Relaxed surfaces of Tc5As5Ge2 (P-4n2)

Miller indices refer to the conventional cell with roughly a = 5.8 Å, c = 23.4 Å. A slab's termination, or an adsorbate's site, needn't be the most stable one. Unless it was free, the lattice is the bulk crystal's, which may come from another functional.

A (001) slab (40 As, 16 Ge and 40 Tc atoms, net moment 3.8 μB), relaxed in RPBE:
96
Lattice="8.1866 0 0 0 8.1866 0 0 0 38.3178" pbc="T T F"
As 7.684 6.04 7.157
As 4.596 6.24 7.157
Tc 2.047 6.14 7.404
As 5.702 0.123 8.563
As 6.577 3.97 8.563
Tc 4.064 4.346 8.606
Tc 0.029 7.934 8.606
As 1.606 4.254 8.77
As 2.488 8.026 8.77
Tc 6.14 6.14 9.688
Tc 2.047 2.047 9.824
Ge 7.823 1.492 10.38
Ge 4.457 2.601 10.38
Tc 4.157 0.044 10.571
Tc 8.123 4.049 10.571
Ge 3.819 5.636 10.625
Ge 0.274 6.644 10.625
As 2.184 0.59 12.109
Tc 6.14 2.047 12.124
As 1.909 3.504 12.109
As 6.263 4.662 12.104
As 6.017 7.618 12.104
Tc 2.047 6.14 12.25
Tc 4.085 4.106 13.286
Tc 0.009 8.174 13.286
As 4.557 1.742 13.967
As 7.722 2.352 13.967
As 0.468 5.838 14.054
As 3.625 6.442 14.054
Tc 2.047 2.047 14.169
Tc 6.14 6.14 14.152
Ge 1.423 0.057 15.628
Ge 2.67 4.036 15.628
Ge 5.517 4.136 15.612
Ge 6.763 8.144 15.612
Tc 4.105 0.018 15.657
Tc 8.175 4.075 15.657
Tc 6.14 2.047 16.979
Tc 2.047 6.14 16.967
As 3.673 1.691 17.358
As 0.42 2.402 17.358
As 7.771 5.762 17.369
As 4.509 6.518 17.369
Tc 4.099 4.102 17.823
Tc 8.181 8.178 17.823
As 6.139 0.611 19.162
Tc 2.047 2.047 19.158
As 6.141 3.482 19.162
As 2.047 4.704 19.156
Tc 6.14 6.14 19.16
As 2.046 7.576 19.156
Tc 4.088 0.008 20.495
Tc 0.006 4.085 20.495
As 0.416 1.669 20.949
As 3.677 2.425 20.949
As 4.513 5.784 20.96
As 7.767 6.496 20.96
Tc 2.047 6.14 21.339
Tc 6.14 2.047 21.351
Ge 2.67 0.043 22.706
Ge 1.423 4.051 22.706
Tc 4.081 4.112 22.661
Ge 6.763 4.15 22.69
Ge 5.517 8.13 22.69
Tc 0.012 8.168 22.661
Tc 6.14 6.14 24.148
Tc 2.047 2.047 24.165
As 7.718 1.745 24.264
As 4.562 2.348 24.264
As 3.629 5.835 24.351
As 0.464 6.445 24.351
Tc 4.102 0.013 25.032
Tc 8.178 4.08 25.032
Tc 6.14 2.047 26.068
As 1.924 0.568 26.214
As 2.17 3.525 26.214
As 6.003 4.683 26.209
Tc 2.047 6.14 26.194
As 6.277 7.597 26.209
Ge 4.368 1.543 27.693
Ge 7.912 2.551 27.693
Tc 4.03 4.138 27.747
Tc 0.064 8.142 27.747
Ge 0.364 5.586 27.938
Ge 3.73 6.694 27.938
Tc 6.14 6.14 28.494
Tc 2.047 2.047 28.63
As 6.581 0.161 29.547
As 5.699 3.932 29.547
Tc 4.123 0.253 29.712
Tc 8.157 3.84 29.712
As 2.484 4.217 29.755
As 1.609 8.063 29.755
Tc 6.14 2.047 30.914
As 0.502 1.947 31.161
As 3.591 2.146 31.161

A (001) slab with H added as an adsorbate (40 As, 16 Ge, 1 H and 40 Tc atoms, net moment 3.9 μB), relaxed in RPBE with the first 85 atoms held:
97
Lattice="8.1866 0 0 0 8.1866 0 0 0 38.3178" pbc="T T F"
As 7.684 6.04 5.907
As 4.596 6.24 5.907
Tc 2.047 6.14 6.154
As 5.702 0.123 7.313
As 6.578 3.97 7.313
Tc 4.064 4.347 7.356
Tc 0.029 7.933 7.356
As 1.606 4.254 7.52
As 2.488 8.026 7.52
Tc 6.14 6.14 8.438
Tc 2.047 2.047 8.574
Ge 7.823 1.492 9.13
Ge 4.457 2.601 9.13
Tc 4.157 0.044 9.321
Tc 8.123 4.049 9.321
Ge 3.819 5.636 9.375
Ge 0.274 6.644 9.375
As 2.184 0.59 10.859
Tc 6.14 2.047 10.874
As 1.91 3.504 10.859
As 6.263 4.662 10.854
As 6.017 7.618 10.854
Tc 2.047 6.14 11
Tc 4.085 4.106 12.036
Tc 0.008 8.174 12.036
As 4.557 1.742 12.717
As 7.722 2.352 12.717
As 0.468 5.838 12.804
As 3.625 6.442 12.804
Tc 2.047 2.047 12.92
Tc 6.14 6.14 12.902
Tc 4.105 0.018 14.407
Ge 1.423 0.057 14.378
Ge 2.67 4.036 14.378
Ge 5.517 4.136 14.362
Tc 8.175 4.075 14.407
Ge 6.763 8.144 14.362
Tc 6.14 2.047 15.729
Tc 2.047 6.14 15.717
As 3.673 1.691 16.108
As 0.42 2.402 16.108
As 7.771 5.762 16.119
As 4.509 6.518 16.119
Tc 4.099 4.102 16.573
Tc 8.181 8.178 16.573
As 6.139 0.611 17.912
Tc 2.047 2.047 17.908
As 6.141 3.482 17.912
As 2.047 4.704 17.906
Tc 6.14 6.14 17.91
As 2.046 7.576 17.906
Tc 4.088 0.008 19.245
Tc 0.006 4.085 19.245
As 0.416 1.669 19.699
As 3.677 2.425 19.699
As 4.513 5.784 19.71
As 7.767 6.496 19.71
Tc 6.14 2.047 20.101
Tc 2.047 6.14 20.089
Tc 4.081 4.112 21.411
Ge 6.763 4.15 21.44
Ge 5.517 8.13 21.44
Tc 0.012 8.168 21.411
Ge 2.67 0.043 21.456
Ge 1.423 4.051 21.456
Tc 2.047 2.047 22.915
Tc 6.14 6.14 22.898
As 7.718 1.745 23.014
As 4.562 2.348 23.014
As 3.629 5.835 23.101
As 0.464 6.445 23.101
Tc 4.102 0.013 23.782
Tc 8.178 4.08 23.782
Tc 6.14 2.047 24.817
Tc 2.047 6.14 24.944
As 1.924 0.569 24.964
As 2.17 3.525 24.964
As 6.003 4.683 24.959
As 6.277 7.597 24.959
Ge 4.368 1.543 26.443
Ge 7.912 2.551 26.443
Tc 4.03 4.138 26.497
Tc 0.063 8.142 26.497
Ge 0.364 5.586 26.688
Ge 3.73 6.694 26.688
Tc 6.14 6.139 27.208
Tc 2.046 2.047 27.376
Tc 4.151 0.233 28.478
Tc 8.128 3.86 28.478
As 2.455 4.232 28.461
As 5.656 4.167 28.481
As 1.64 8.046 28.458
As 6.623 8.098 28.494
Tc 6.144 2.042 29.447
As 0.52 1.931 29.845
As 3.583 2.161 29.852
H 6.148 2.037 31.094

A (001) slab with H added as an adsorbate (40 As, 16 Ge, 1 H and 40 Tc atoms, net moment 4 μB), relaxed in RPBE with the first 85 atoms held:
97
Lattice="8.1866 0 0 0 8.1866 0 0 0 38.3178" pbc="T T F"
As 7.684 6.04 5.907
As 4.596 6.24 5.907
Tc 2.047 6.14 6.154
As 5.702 0.123 7.313
As 6.578 3.97 7.313
Tc 4.064 4.347 7.356
Tc 0.029 7.933 7.356
As 1.606 4.254 7.52
As 2.488 8.026 7.52
Tc 6.14 6.14 8.438
Tc 2.047 2.047 8.574
Ge 7.823 1.492 9.13
Ge 4.457 2.601 9.13
Tc 4.157 0.044 9.321
Tc 8.123 4.049 9.321
Ge 3.819 5.636 9.375
Ge 0.274 6.644 9.375
As 2.184 0.59 10.859
Tc 6.14 2.047 10.874
As 1.91 3.504 10.859
As 6.263 4.662 10.854
As 6.017 7.618 10.854
Tc 2.047 6.14 11
Tc 4.085 4.106 12.036
Tc 0.008 8.174 12.036
As 4.557 1.742 12.717
As 7.722 2.352 12.717
As 0.468 5.838 12.804
As 3.625 6.442 12.804
Tc 2.047 2.047 12.92
Tc 6.14 6.14 12.902
Tc 4.105 0.018 14.407
Ge 1.423 0.057 14.378
Ge 2.67 4.036 14.378
Ge 5.517 4.136 14.362
Tc 8.175 4.075 14.407
Ge 6.763 8.144 14.362
Tc 6.14 2.047 15.729
Tc 2.047 6.14 15.717
As 3.673 1.691 16.108
As 0.42 2.402 16.108
As 7.771 5.762 16.119
As 4.509 6.518 16.119
Tc 4.099 4.102 16.573
Tc 8.181 8.178 16.573
As 6.139 0.611 17.912
Tc 2.047 2.047 17.908
As 6.141 3.482 17.912
As 2.047 4.704 17.906
Tc 6.14 6.14 17.91
As 2.046 7.576 17.906
Tc 4.088 0.008 19.245
Tc 0.006 4.085 19.245
As 0.416 1.669 19.699
As 3.677 2.425 19.699
As 4.513 5.784 19.71
As 7.767 6.496 19.71
Tc 6.14 2.047 20.101
Tc 2.047 6.14 20.089
Tc 4.081 4.112 21.411
Ge 6.763 4.15 21.44
Ge 5.517 8.13 21.44
Tc 0.012 8.168 21.411
Ge 2.67 0.043 21.456
Ge 1.423 4.051 21.456
Tc 2.047 2.047 22.915
Tc 6.14 6.14 22.898
As 7.718 1.745 23.014
As 4.562 2.348 23.014
As 3.629 5.835 23.101
As 0.464 6.445 23.101
Tc 4.102 0.013 23.782
Tc 8.178 4.08 23.782
Tc 6.14 2.047 24.817
Tc 2.047 6.14 24.944
As 1.924 0.569 24.964
As 2.17 3.525 24.964
As 6.003 4.683 24.959
As 6.277 7.597 24.959
Ge 4.368 1.543 26.443
Ge 7.912 2.551 26.443
Tc 4.03 4.138 26.497
Tc 0.063 8.142 26.497
Ge 0.364 5.586 26.688
Ge 3.73 6.694 26.688
Tc 2.057 2.021 27.395
Tc 6.108 6.231 27.364
As 6.629 0.327 28.243
As 5.732 3.918 28.248
Tc 4.173 0.194 28.492
Tc 8.182 3.844 28.471
As 2.504 4.214 28.489
As 1.621 8.057 28.536
H 4.888 6.63 28.715
Tc 6.167 2.096 29.705
As 3.607 2.132 29.894
As 0.534 1.983 29.959

A (001) slab with H added as an adsorbate (40 As, 16 Ge, 1 H and 40 Tc atoms, net moment 4 μB), relaxed in RPBE with the first 85 atoms held:
97
Lattice="8.1866 0 0 0 8.1866 0 0 0 38.3178" pbc="T T F"
As 7.684 6.04 5.907
As 4.596 6.24 5.907
Tc 2.047 6.14 6.154
As 5.702 0.123 7.313
As 6.578 3.97 7.313
Tc 4.064 4.347 7.356
Tc 0.029 7.933 7.356
As 1.606 4.254 7.52
As 2.488 8.026 7.52
Tc 6.14 6.14 8.438
Tc 2.047 2.047 8.574
Ge 7.823 1.492 9.13
Ge 4.457 2.601 9.13
Tc 4.157 0.044 9.321
Tc 8.123 4.049 9.321
Ge 3.819 5.636 9.375
Ge 0.274 6.644 9.375
As 2.184 0.59 10.859
Tc 6.14 2.047 10.874
As 1.91 3.504 10.859
As 6.263 4.662 10.854
As 6.017 7.618 10.854
Tc 2.047 6.14 11
Tc 4.085 4.106 12.036
Tc 0.008 8.174 12.036
As 4.557 1.742 12.717
As 7.722 2.352 12.717
As 0.468 5.838 12.804
As 3.625 6.442 12.804
Tc 2.047 2.047 12.92
Tc 6.14 6.14 12.902
Tc 4.105 0.018 14.407
Ge 1.423 0.057 14.378
Ge 2.67 4.036 14.378
Ge 5.517 4.136 14.362
Tc 8.175 4.075 14.407
Ge 6.763 8.144 14.362
Tc 6.14 2.047 15.729
Tc 2.047 6.14 15.717
As 3.673 1.691 16.108
As 0.42 2.402 16.108
As 7.771 5.762 16.119
As 4.509 6.518 16.119
Tc 4.099 4.102 16.573
Tc 8.181 8.178 16.573
As 6.139 0.611 17.912
Tc 2.047 2.047 17.908
As 6.141 3.482 17.912
As 2.047 4.704 17.906
Tc 6.14 6.14 17.91
As 2.046 7.576 17.906
Tc 4.088 0.008 19.245
Tc 0.006 4.085 19.245
As 0.416 1.669 19.699
As 3.677 2.425 19.699
As 4.513 5.784 19.71
As 7.767 6.496 19.71
Tc 6.14 2.047 20.101
Tc 2.047 6.14 20.089
Tc 4.081 4.112 21.411
Ge 6.763 4.15 21.44
Ge 5.517 8.13 21.44
Tc 0.012 8.168 21.411
Ge 2.67 0.043 21.456
Ge 1.423 4.051 21.456
Tc 2.047 2.047 22.915
Tc 6.14 6.14 22.898
As 7.718 1.745 23.014
As 4.562 2.348 23.014
As 3.629 5.835 23.101
As 0.464 6.445 23.101
Tc 4.102 0.013 23.782
Tc 8.178 4.08 23.782
Tc 6.14 2.047 24.817
Tc 2.047 6.14 24.944
As 1.924 0.569 24.964
As 2.17 3.525 24.964
As 6.003 4.683 24.959
As 6.277 7.597 24.959
Ge 4.368 1.543 26.443
Ge 7.912 2.551 26.443
Tc 4.03 4.138 26.497
Tc 0.063 8.142 26.497
Ge 0.364 5.586 26.688
Ge 3.73 6.694 26.688
Tc 6.149 6.149 27.248
Tc 2.067 2.001 27.368
As 6.553 0.248 28.225
As 5.69 3.941 28.287
Tc 4.101 0.197 28.544
Tc 8.146 3.831 28.469
As 2.452 4.191 28.46
As 1.532 8.134 28.612
H 3.915 6.784 28.983
Tc 6.093 2.061 29.66
As 3.565 2.14 29.945
As 0.42 1.983 29.997

A (001) slab with OH added as an adsorbate (40 As, 16 Ge, 1 H, 1 O and 40 Tc atoms, net moment 4.1 μB), relaxed in RPBE with the first 85 atoms held:
98
Lattice="8.1866 0 0 0 8.1866 0 0 0 38.3178" pbc="T T F"
As 7.684 6.04 5.907
As 4.596 6.24 5.907
Tc 2.047 6.14 6.154
As 5.702 0.123 7.313
As 6.578 3.97 7.313
Tc 4.064 4.347 7.356
Tc 0.029 7.933 7.356
As 1.606 4.254 7.52
As 2.488 8.026 7.52
Tc 6.14 6.14 8.438
Tc 2.047 2.047 8.574
Ge 7.823 1.492 9.13
Ge 4.457 2.601 9.13
Tc 4.157 0.044 9.321
Tc 8.123 4.049 9.321
Ge 3.819 5.636 9.375
Ge 0.274 6.644 9.375
As 2.184 0.59 10.859
Tc 6.14 2.047 10.874
As 1.91 3.504 10.859
As 6.263 4.662 10.854
As 6.017 7.618 10.854
Tc 2.047 6.14 11
Tc 4.085 4.106 12.036
Tc 0.008 8.174 12.036
As 4.557 1.742 12.717
As 7.722 2.352 12.717
As 0.468 5.838 12.804
As 3.625 6.442 12.804
Tc 2.047 2.047 12.92
Tc 6.14 6.14 12.902
Tc 4.105 0.018 14.407
Ge 1.423 0.057 14.378
Ge 2.67 4.036 14.378
Ge 5.517 4.136 14.362
Tc 8.175 4.075 14.407
Ge 6.763 8.144 14.362
Tc 6.14 2.047 15.729
Tc 2.047 6.14 15.717
As 3.673 1.691 16.108
As 0.42 2.402 16.108
As 7.771 5.762 16.119
As 4.509 6.518 16.119
Tc 4.099 4.102 16.573
Tc 8.181 8.178 16.573
As 6.139 0.611 17.912
Tc 2.047 2.047 17.908
As 6.141 3.482 17.912
As 2.047 4.704 17.906
Tc 6.14 6.14 17.91
As 2.046 7.576 17.906
Tc 4.088 0.008 19.245
Tc 0.006 4.085 19.245
As 0.416 1.669 19.699
As 3.677 2.425 19.699
As 4.513 5.784 19.71
As 7.767 6.496 19.71
Tc 6.14 2.047 20.101
Tc 2.047 6.14 20.089
Tc 4.081 4.112 21.411
Ge 6.763 4.15 21.44
Ge 5.517 8.13 21.44
Tc 0.012 8.168 21.411
Ge 2.67 0.043 21.456
Ge 1.423 4.051 21.456
Tc 2.047 2.047 22.915
Tc 6.14 6.14 22.898
As 7.718 1.745 23.014
As 4.562 2.348 23.014
As 3.629 5.835 23.101
As 0.464 6.445 23.101
Tc 4.102 0.013 23.782
Tc 8.178 4.08 23.782
Tc 6.14 2.047 24.817
Tc 2.047 6.14 24.944
As 1.924 0.569 24.964
As 2.17 3.525 24.964
As 6.003 4.683 24.959
As 6.277 7.597 24.959
Ge 4.368 1.543 26.443
Ge 7.912 2.551 26.443
Tc 4.03 4.138 26.497
Tc 0.063 8.142 26.497
Ge 0.364 5.586 26.688
Ge 3.73 6.694 26.688
Tc 6.138 6.139 27.256
Tc 2.044 2.044 27.403
As 5.673 3.966 28.349
As 6.607 0.097 28.366
As 2.444 4.275 28.436
As 1.656 7.998 28.433
Tc 4.17 0.261 28.471
Tc 8.116 3.834 28.477
As 0.652 1.925 29.802
Tc 6.158 2.059 29.776
As 3.454 2.167 29.804
O 6.163 2.061 31.692
H 5.356 2.404 32.117
